Relaxed surfaces of CaGa2Se4 (Fddd)

Miller indices refer to the conventional cell with roughly a = 12.7 Å, b = 21.0 Å, c = 21.1 Å. A slab's termination, or an adsorbate's site, needn't be the most stable one. Unless it was free, the lattice is the bulk crystal's, which may come from another functional.

A (001) slab (8 Ca, 16 Ga and 32 Se atoms), relaxed in r2SCAN with the first 12 atoms held:
56
Lattice="12.3287 0 0 -5.7511 10.9052 0 0 0 25.6689" pbc="T T F"
Se -2.863 5.468 11.993
Se 3.296 5.473 12.004
Se 0.406 10.885 12.004
Se 6.565 10.89 11.993
Ca 4.727 2.726 12.812
Ca -4.313 8.179 12.812
Ca 1.851 8.179 12.766
Ca -1.438 2.726 12.857
Se 1.63 2.71 13.619
Se 7.823 2.742 13.619
Se -1.239 8.16 13.63
Se 4.941 8.197 13.63
Ca -1.438 2.726 8.228
Se 3.213 5.598 8.249
Ca 1.851 8.179 8.235
Se 0.489 10.76 8.249
Se -0.033 0.159 8.274
Se 9.486 5.293 8.274
Se 3.39 1.723 10.136
Se 6.063 3.73 10.136
Ga 4.844 5.799 10.128
Ga -2.003 6.688 10.092
Se 6.562 7.438 10.057
Se -2.86 8.92 10.057
Ga 5.706 9.67 10.092
Ga -1.142 10.559 10.128
Ga 7.652 0.255 10.162
Ga 1.113 1.176 10.207
Ga 8.34 4.277 10.207
Ga 1.801 5.197 10.162
Se 0.348 7.135 10.331
Se 3.354 9.222 10.331
Se 9.274 1.994 10.355
Se 0.179 3.459 10.355
Se 4.499 0.903 15.24
Se 4.954 4.549 15.24
Se 8.12 6.417 15.318
Se -4.418 9.941 15.318
Ga -1.754 6.643 15.442
Ga 5.456 9.715 15.442
Se 10.63 1.079 15.534
Ga 8.233 1.195 15.49
Ga 2.108 1.28 15.464
Ga 7.345 4.173 15.464
Ga 1.22 4.257 15.49
Se -1.176 4.374 15.534
Se 1.876 6.543 15.523
Ga 4.251 6.837 15.511
Ga -0.549 9.521 15.511
Se 1.826 9.815 15.523
Ca 4.727 2.726 17.338
Se 1.822 2.731 17.37
Se 7.631 2.722 17.37
Ca -4.313 8.179 17.445
Se -1.378 8.155 17.354
Se 5.08 8.203 17.354

A (112) slab (24 Ca, 48 Ga and 96 Se atoms), relaxed in r2SCAN:
168
Lattice="12.3287 0 0 -0.8266 30.4204 0 0 0 25.4466" pbc="T T F"
Se 4.484 3.431 7.406
Se 7.471 0.475 7.491
Se 7.01 15.655 7.496
Se 4.029 18.64 7.463
Se 1.457 0.341 7.644
Se 0.984 15.521 7.633
Se 10.515 3.029 7.681
Se 10.054 18.237 7.723
Se 0.205 10.066 8.031
Se -0.569 25.328 8.017
Se 3.018 12.552 8.052
Se 9.4 12.584 8.075
Se 5.6 25.477 8.119
Se 2.514 27.789 8.094
Se 6.374 10.268 8.177
Se 8.807 27.821 8.185
Ga 5.937 2.086 8.55
Ga 2.486 10.409 8.497
Ga 8.689 10.507 8.534
Ga 5.484 17.261 8.563
Ga 3.311 25.744 8.633
Ga 9.501 25.718 8.586
Ga 0.036 1.943 8.653
Ga -0.422 17.125 8.663
Ga 9.037 1.521 8.938
Ca -0.096 12.993 8.946
Ga 8.582 16.689 8.946
Ca 5.846 13.229 8.994
Ca -0.48 28.268 8.96
Ca 5.52 28.501 8.986
Ca 3.306 5.203 9.217
Ca 2.76 20.423 9.219
Ca 9.318 5.298 9.326
Ca 8.774 20.509 9.327
Se 0.057 6.119 9.412
Se 6.287 6.225 9.43
Se -0.382 21.349 9.356
Se 5.801 21.442 9.376
Se 3.302 8.495 9.586
Se 9.439 8.517 9.577
Ga 0.11 23.743 9.649
Se 2.535 23.737 9.6
Se 8.681 23.75 9.595
Ga 2.605 0.775 9.738
Ga 11.868 8.503 9.69
Ga 5.727 8.591 9.738
Ga 2.146 15.938 9.721
Ga 6.252 23.823 9.698
Se 10.835 0.469 10.25
Se 4.9 0.551 10.182
Se 7.629 3.019 10.207
Se 10.395 15.608 10.215
Se 4.442 15.696 10.16
Se 7.185 18.179 10.234
Se 1.509 2.914 10.287
Se 1.075 18.075 10.293
Se 10.727 11.744 11.444
Se 4.518 11.753 11.423
Se 1.169 14.402 11.356
Se 4.094 26.984 11.425
Se 0.768 29.676 11.378
Se 7.317 14.278 11.475
Se 10.306 26.972 11.452
Se 6.912 29.528 11.515
Ga 11.548 21.548 11.745
Ga 0.617 6.363 11.767
Ga 6.768 6.399 11.802
Ga 9.63 13.87 11.838
Ga 5.394 21.574 11.769
Ga 9.231 29.107 11.808
Se 0.103 8.705 12.048
Se -0.367 23.905 12.037
Se 3.034 6.163 12.051
Se 9.197 6.203 12.1
Se 6.254 8.736 12.113
Se 2.961 21.349 12.057
Se 9.123 21.375 12.086
Se 5.788 23.932 12.093
Ga 2.958 13.287 12.483
Ga 2.527 28.5 12.477
Ca 6.333 1.672 12.696
Ca 9.329 9.257 12.694
Ca 5.851 16.832 12.668
Ca 8.853 24.422 12.66
Ca 0.186 1.662 12.787
Ca 3.189 9.252 12.779
Ca -0.29 16.827 12.752
Ca 2.707 24.412 12.751
Ga 6.082 12.797 12.963
Ga 5.687 28.004 12.969
Se 2.785 17.348 13.334
Se -0.157 19.881 13.347
Se 3.252 2.152 13.353
Se 9.407 2.179 13.409
Se -0.083 4.709 13.36
Se 6.079 4.735 13.389
Se 8.937 17.379 13.398
Se 6.006 19.921 13.396
Ga 11.739 12.214 13.608
Ga 2.272 19.685 13.645
Ga 11.312 27.397 13.638
Ga 3.646 4.51 13.677
Ga 9.821 4.536 13.701
Ga 8.423 19.721 13.68
Se 1.302 26.976 13.931
Se 1.723 11.806 13.972
Se 4.522 14.331 14.023
Se 10.642 14.34 14.002
Se 4.119 29.52 14.022
Se 10.236 29.532 13.995
Se 7.871 11.682 14.091
Se 7.445 26.828 14.068
Se 1.855 7.905 15.213
Se 7.965 8.009 15.154
Se 10.974 10.476 15.231
Se 1.411 23.065 15.239
Se 7.531 23.17 15.16
Se 10.533 25.615 15.197
Se 4.598 10.388 15.287
Se 4.14 25.533 15.264
Ga 2.788 2.261 15.749
Ga 6.894 10.146 15.726
Ga 3.313 17.493 15.709
Ga 6.435 25.309 15.708
Se 6.505 2.347 15.847
Ga 8.93 2.341 15.797
Ga 9.5 17.581 15.757
Se 0.359 2.334 15.852
Se -0.4 17.567 15.87
Se 5.738 17.589 15.861
Se 2.753 19.859 16.017
Se 8.983 19.965 16.034
Se 3.239 4.642 16.071
Se 9.422 4.735 16.09
Ca 0.266 5.575 16.12
Ca -0.278 20.786 16.12
Ca 6.28 5.661 16.227
Ca 5.734 20.881 16.23
Ga 0.458 9.395 16.501
Ca 3.194 12.855 16.453
Ca 9.135 13.091 16.501
Ga 0.003 24.563 16.508
Ca 2.693 28.004 16.461
Ca 8.693 28.237 16.487
Ga 5.729 0.34 16.813
Ga 9.462 8.959 16.784
Ga 9.004 24.141 16.793
Ga 11.868 0.366 16.861
Ga 3.556 8.823 16.884
Ga 0.351 15.577 16.912
Ga 6.554 15.675 16.95
Ga 3.103 23.998 16.897
Se 3.44 0.608 17.327
Se 2.666 15.816 17.27
Se -0.593 28.683 17.262
Se 9.609 0.756 17.43
Se -0.36 13.5 17.372
Se 6.022 13.532 17.394
Se 8.835 16.019 17.416
Se 5.699 28.715 17.352
Se 11.314 7.847 17.723
Se 8.056 10.563 17.814
Se 10.854 23.055 17.766
Se 7.583 25.744 17.802
Se 5.011 7.444 17.983
Se 2.03 10.429 17.95
Se 4.556 22.653 18.04
Se 1.569 25.609 17.956

A (001) slab (8 Ca, 16 Ga and 32 Se atoms), relaxed in r2SCAN with the first 12 atoms held:
56
Lattice="12.3287 0 0 -5.7511 10.9052 0 0 0 25.7147" pbc="T T F"
Se -2.863 5.468 12.039
Se 3.296 5.473 12.05
Se 0.406 10.885 12.05
Se 6.565 10.89 12.039
Ca 1.851 8.179 12.812
Ca -1.438 2.726 12.903
Ca 4.727 2.726 12.857
Ca -4.313 8.179 12.857
Se 1.63 2.71 13.665
Se 7.823 2.742 13.665
Se -1.239 8.16 13.676
Se 4.941 8.197 13.676
Ca -4.313 8.179 8.21
Se -2.93 5.609 8.313
Se 3.205 5.584 8.299
Ca 1.851 8.179 8.332
Se 6.633 10.749 8.313
Se 0.497 10.774 8.299
Se 9.416 2.045 10.132
Se 0.037 3.408 10.132
Ga 7.703 0.429 10.218
Ga 1.034 1.212 10.177
Se 3.333 1.774 10.151
Se 6.12 3.679 10.151
Ga 8.419 4.24 10.177
Ga 1.75 5.024 10.218
Ga 4.779 5.643 10.152
Ga -1.924 6.675 10.22
Ga 5.626 9.682 10.22
Ga -1.076 10.715 10.152
Se 0.402 7.071 10.421
Se 6.434 7.385 10.351
Se -2.732 8.973 10.351
Se 3.3 9.287 10.421
Se 1.922 6.413 15.366
Se 8.085 6.416 15.41
Ga -1.786 6.632 15.444
Ga 4.381 6.64 15.421
Ga -0.679 9.717 15.421
Ga 5.488 9.726 15.444
Se -4.383 9.942 15.41
Se 1.78 9.945 15.366
Se 4.547 1.069 15.517
Se 4.907 4.384 15.517
Se 10.711 1.074 15.575
Ga 2.174 1.345 15.608
Ga 8.337 1.35 15.605
Ga 1.116 4.102 15.605
Ga 7.279 4.107 15.608
Se -1.258 4.378 15.575
Se -1.225 8.188 17.368
Se 4.927 8.17 17.368
Se 1.666 2.733 17.452
Se 7.788 2.719 17.452
Ca -4.313 8.179 17.512
Ca 1.851 8.179 17.472

A (011) slab (16 Ca, 32 Ga and 64 Se atoms), relaxed in r2SCAN with the first 40 atoms held:
112
Lattice="12.7353 0 0 0 14.9626 0 0 0 29.0323" pbc="T T F"
Ga 2.104 4.596 11.849
Ga 4.264 12.078 11.849
Ga 7.975 3.966 12.509
Ga 11.128 11.447 12.509
Ca 1.592 0.049 12.667
Ca 7.96 0.049 12.667
Ca 4.776 7.53 12.667
Ca 11.143 7.53 12.667
Ga 11.128 3.613 12.825
Ga 7.975 11.095 12.825
Ga 4.264 2.983 13.485
Ga 2.104 10.464 13.485
Se 6.572 2.574 13.93
Se 12.531 10.055 13.93
Se 0.026 2.379 14.041
Se 3.163 5.093 13.97
Se 9.571 5.086 13.961
Se 6.342 9.861 14.041
Se 3.205 12.574 13.97
Se 9.532 12.567 13.961
Se 3.158 1.433 14.991
Se 3.21 8.915 14.991
Se 6.389 6.237 15.109
Se 12.715 6.246 15.117
Se 6.388 13.727 15.117
Se 12.714 13.719 15.109
Se 9.347 1.323 15.186
Se 9.756 8.804 15.186
Ga 11.656 0.88 15.597
Ga 7.447 8.361 15.597
Ga 4.792 0.222 16.23
Ga 1.576 7.704 16.23
Ca 1.592 3.774 16.375
Ca 7.96 3.838 16.44
Ca 4.776 11.255 16.375
Ca 11.143 11.32 16.44
Ga 11.159 7.39 16.584
Ga 7.944 14.871 16.584
Ga 5.288 6.732 17.218
Ga 1.08 14.213 17.218
Se 9.332 2.079 7.38
Se 9.771 9.56 7.38
Se 12.356 6.19 7.497
Se 6.747 13.671 7.497
Se 3.559 1.241 7.587
Se 6.048 5.944 7.64
Se 2.808 8.722 7.587
Se 0.319 13.426 7.64
Ga 8.232 0.423 8.518
Ga 10.871 7.904 8.518
Ga 1.707 0.172 8.586
Ga 4.66 7.654 8.586
Ga 1.255 7.275 8.833
Ga 5.113 14.756 8.833
Ca 10.922 3.769 9.002
Ca 8.181 11.25 9.002
Ca 4.912 3.58 9.23
Ca 1.456 11.062 9.23
Ga 7.321 6.595 9.611
Ga 11.782 14.077 9.611
Se 9.625 6.338 10.006
Se 9.478 13.82 10.006
Se 0.132 1.249 10.057
Se 3.029 6.091 10.1
Se 6.236 8.73 10.057
Se 3.338 13.572 10.1
Se 6.493 1.25 10.179
Se 12.61 8.732 10.179
Se 3.182 2.465 11.39
Se 9.541 2.472 11.404
Se 12.523 5.013 11.405
Se 6.292 5.204 11.361
Se 3.186 9.946 11.39
Se 9.562 9.954 11.404
Se 6.58 12.494 11.405
Se 0.076 12.685 11.361
Se 2.979 6.243 17.589
Se 3.388 13.725 17.589
Se 0.036 1.397 17.671
Se 6.344 1.377 17.685
Se 0.024 8.858 17.685
Se 6.332 8.878 17.671
Se 9.453 6.22 17.772
Se 9.65 13.701 17.772
Se 3.095 2.547 18.924
Se 6.218 5.213 18.948
Se 3.273 10.028 18.924
Se 0.149 12.694 18.948
Se 9.401 2.644 18.996
Se 9.702 10.125 18.996
Se 0.081 5.043 19.051
Se 6.287 12.524 19.051
Ga 10.497 4.794 19.456
Ga 8.606 12.275 19.456
Ca 4.683 0.104 19.93
Ca 1.684 7.585 19.93
Ca 11.272 0.276 19.995
Ca 7.831 7.757 19.995
Ga 4.468 4.023 20.232
Ga 1.9 11.505 20.232
Ga 1.335 3.464 20.517
Ga 7.85 3.688 20.519
Ga 5.032 10.946 20.517
Ga 11.253 11.17 20.519
Se 6.011 2.608 21.516
Se 2.832 5.181 21.52
Se 9.242 5.384 21.459
Se 0.357 10.09 21.516
Se 3.535 12.662 21.52
Se 9.861 12.866 21.459
Se 0.17 1.855 21.655
Se 6.198 9.336 21.655

A (113) slab (16 Ca, 32 Ga and 64 Se atoms), relaxed in r2SCAN with the first 39 atoms held:
112
Lattice="12.3287 0 0 2.4622 19.4937 0 0 0 27.6612" pbc="T T F"
Ga 2.979 11.214 11.849
Ga 6.061 10.664 12.218
Ga 11.701 9.916 12.713
Ca 5.958 14.643 12.737
Ca 12.122 14.668 12.775
Se 9.068 19.254 12.927
Ga 5.325 19.409 12.855
Ga 11.489 19.415 12.864
Se 1.699 9.502 13
Se 2.904 19.286 12.976
Se 7.771 9.28 13.144
Se 1.637 5.377 13.442
Se 7.796 5.38 13.453
Se 2.868 15.129 13.452
Se 9.048 15.098 13.472
Se 3.303 2.181 13.589
Se 9.439 2.208 13.572
Se 10.672 11.949 13.563
Se 4.512 11.958 13.57
Se 10.722 8.054 13.939
Se 4.465 7.832 14.082
Se 6 17.476 14.079
Se 12.164 17.508 14.129
Ca 6.371 2.609 14.22
Ga 8.428 17.338 14.188
Ga 2.264 17.352 14.21
Ca 12.535 2.634 14.258
Ga 6.793 7.401 14.343
Ga 12.432 6.644 14.824
Ga 3.186 6.082 15.175
Ga 8.825 5.326 15.656
Ca 3.082 10.093 15.741
Ca 9.247 10.118 15.779
Ga 3.487 14.868 15.788
Ga 9.652 14.883 15.811
Se 11.152 4.894 15.916
Se 5.916 14.713 15.87
Se 12.08 14.745 15.92
Se 4.895 4.673 16.06
Se 7.05 14.503 7.473
Se 13.472 14.502 7.483
Se 4.155 17.559 7.888
Se 10.071 16.993 8.095
Ga 11.964 15.732 8.762
Ga 5.53 15.984 8.791
Ca 5.842 12.277 8.874
Ga 8.657 15.265 9.101
Ga 2.056 14.357 9.676
Se 9.266 4.423 9.902
Se 3.092 4.463 9.961
Se 10.438 13.928 10.028
Ca 2.771 18.822 10.011
Ca 8.805 18.942 10.074
Se 4.387 14.269 10.155
Se 12.409 6.838 10.331
Se 6.262 6.826 10.428
Se 4.527 9.991 10.396
Se 9.473 0.222 10.461
Se 3.314 0.272 10.467
Ga 0.796 4.7 10.484
Ga 6.995 4.689 10.477
Se 10.68 9.853 10.495
Se 13.357 16.394 10.642
Se 7.223 16.494 10.596
Se 13.529 12.52 10.967
Se 6.174 2.56 11.055
Se 12.34 2.563 11.082
Ga 3.74 2.544 11.22
Ga 9.909 2.519 11.191
Se 7.418 12.417 11.209
Ca 9.375 7.202 11.348
Ga 9.783 11.906 11.3
Ca 3.128 7.2 11.39
Se 5.046 0.887 16.399
Se 11.245 0.768 16.483
Se 1.646 7.34 16.54
Se 7.797 7.31 16.539
Se 6.205 10.526 16.462
Se 12.282 10.517 16.454
Se 9.036 17.144 16.549
Se 2.836 17.066 16.58
Se 2.773 12.874 16.839
Se 8.05 3.309 16.944
Se 1.625 3.168 16.985
Ca 12.05 17.844 16.97
Ca 5.798 17.904 17.015
Se 9.029 12.999 17.105
Ga 6.637 12.821 17.211
Ga 12.664 12.786 17.187
Ga 3.919 2.863 17.378
Ga 9.841 1.991 18.017
Ga 6.519 1.502 18.189
Ga 0.62 1.332 18.278
Ca 12.417 5.343 18.678
Ca 6.276 5.553 18.675
Se 3.332 9.829 18.73
Ga 5.783 10.156 18.816
Ga 11.814 10.187 18.836
Se 9.414 10.147 18.932
Se 8.364 0.274 18.976
Se 4.567 19.299 19.131
Se 5.108 2.875 19.497
Ga 2.369 7.822 19.519
Ga 8.714 7.997 19.498
Se 9.34 5.825 19.571
Ca 3.028 12.465 19.603
Se 5.948 12.488 19.553
Se 12.436 12.465 19.586
Se 11.413 2.682 19.661
Se 3.152 5.734 19.725
Se 12.468 8.245 20.087
Se 6.424 8.274 20.116
